Relaxed crystal structures

Ti3Cr2Ge3 (P63/mcm), relaxed in r2SCAN+rVV10:
{"group": "P6_3/mcm", "cell": {"a": 7.391, "c": 5.051}, "sites": [["Ti", "6g", 0.2429, 0, 0.25], ["Cr", "4d", "1/3", "2/3", 0], ["Ge", "6g", 0.6037, 0, 0.25]]}

Ti3Cr2Ge3 (P63/mcm), no spin, relaxed in r2SCAN+rVV10:
{"group": "P6_3/mcm", "cell": {"a": 7.321, "c": 4.912}, "sites": [["Ti", "6g", 0.2439, 0, 0.25], ["Cr", "4d", "1/3", "2/3", 0], ["Ge", "6g", 0.6024, 0, 0.25]]}

HfTi5N6 (C2/m), relaxed in r2SCAN+rVV10:
{"group": "C2/m", "cell": {"a": 5.245, "b": 9.095, "c": 5.241, "beta": 109.4}, "sites": [["Hf", "2a", 0, 0, 0], ["Ti", "2d", 0, 0.5, 0.5], ["Ti", "4g", 0, 0.3321, 0], ["Ti", "4h", 0, 0.1704, 0.5], ["N", "4i", 0.2544, 0, 0.7465], ["N", "8j", 0.2461, 0.3311, 0.7456]]}

TiV (P21/m), relaxed in r2SCAN+rVV10:
{"group": "P2_1/m", "cell": {"a": 6.889, "b": 4.474, "c": 6.289, "beta": 103.54}, "sites": [["Ti", "2e", 0.0128, 0.25, 0.1331], ["Ti", "2e", 0.0024, 0.25, 0.6161], ["Ti", "2e", 0.6675, 0.25, 0.7937], ["V", "2e", 0.3436, 0.25, 0.9513], ["V", "2e", 0.3473, 0.25, 0.4637], ["V", "2e", 0.6655, 0.25, 0.2869]]}

TiV (P21/m), relaxed in PBEsol:
{"group": "P2_1/m", "cell": {"a": 6.807, "b": 4.291, "c": 6.198, "beta": 102.66}, "sites": [["Ti", "2e", 0.024, 0.25, 0.1377], ["Ti", "2e", 0.0413, 0.25, 0.6274], ["Ti", "2e", 0.6761, 0.25, 0.7938], ["V", "2e", 0.3597, 0.25, 0.9615], ["V", "2e", 0.3655, 0.25, 0.4683], ["V", "2e", 0.661, 0.25, 0.2875]]}

AlTi2V2N3 (P63/mmc), relaxed in r2SCAN+rVV10:
{"group": "P6_3/mmc", "cell": {"a": 2.94, "c": 22.853}, "sites": [["Al", "2c", "1/3", "2/3", 0.25], ["Ti", "4f", "1/3", "2/3", 0.0557], ["V", "4e", 0, 0, 0.1548], ["N", "2a", 0, 0, 0], ["N", "4f", "1/3", "2/3", 0.6078]]}

Ti3Mo2Si3 (Amm2), relaxed in r2SCAN+rVV10:
{"group": "Amm2", "cell": {"a": 5.02, "b": 12.614, "c": 7.403}, "sites": [["Ti", "4d", 0, 0.1146, 0], ["Ti", "8f", 0.2502, 0.1664, 0.3873], ["Mo", "2a", 0, 0, 0.6357], ["Mo", "2b", 0.5, 0, 0.1531], ["Mo", "4e", 0.5, 0.131, 0.7576], ["Si", "2a", 0, 0, 0.2839], ["Si", "2b", 0.5, 0, 0.5007], ["Si", "4d", 0, 0.1992, 0.6864], ["Si", "4e", 0.5, 0.1939, 0.0809]]}

Ti3Mo2Si3 (P63/mcm), relaxed in r2SCAN+rVV10:
{"group": "P6_3/mcm", "cell": {"a": 7.379, "c": 5.075}, "sites": [["Ti", "6g", 0.2464, 0, 0.25], ["Mo", "4d", "1/3", "2/3", 0], ["Si", "6g", 0.6061, 0, 0.25]]}
